Relaxed structures: MoSeS on PtSeS

In the stack, the two sheets are strained by up to about 3% to share a cell.

The stack (Mo9Pt7S16Se16), relaxed in r2SCAN+rVV10:
48
Lattice="9.6309 0 0 -4.8155 8.3406 0 0 0 23.1225" pbc="T T F"
Se 2.064 0.396 7.019
Se 8.255 1.59 7.019
Se 4.816 2.78 7.016
Se 1.376 3.972 7.019
Se -2.063 5.164 7.018
Se 4.126 6.355 7.018
Se 0.688 7.546 7.019
Pt 0 -0.001 8.354
Pt 6.191 1.192 8.352
Pt 2.753 2.383 8.351
Pt -0.688 3.577 8.353
Pt 5.503 4.766 8.35
Pt 2.063 5.957 8.354
Pt -1.374 7.149 8.355
S 4.129 0.792 9.562
S 0.693 1.987 9.551
S 6.879 3.183 9.56
S 3.441 4.368 9.563
S 0.003 5.562 9.565
S -3.442 6.745 9.558
S 2.745 7.946 9.556
S 0.306 2.025 12.908
S 3.52 2.028 12.894
S 6.729 2.018 12.896
S -1.299 4.802 12.892
S 1.911 4.804 12.892
S 5.128 4.803 12.89
S -2.896 7.59 12.899
S 0.311 7.583 12.89
S 3.526 7.581 12.902
Mo 0.311 0.17 14.433
Mo 3.522 0.172 14.428
Mo 6.731 0.168 14.429
Mo -1.298 2.95 14.431
Mo 1.915 2.952 14.43
Mo 5.126 2.95 14.427
Mo -2.9 5.731 14.427
Mo 0.308 5.73 14.427
Mo 3.521 5.729 14.428
Se 0.31 2.024 16.135
Se 3.52 2.024 16.133
Se 6.73 2.023 16.133
Se -1.296 4.805 16.133
Se 1.915 4.804 16.133
Se 5.126 4.804 16.132
Se -2.899 7.585 16.134
Se 0.31 7.583 16.132
Se 3.52 7.583 16.135
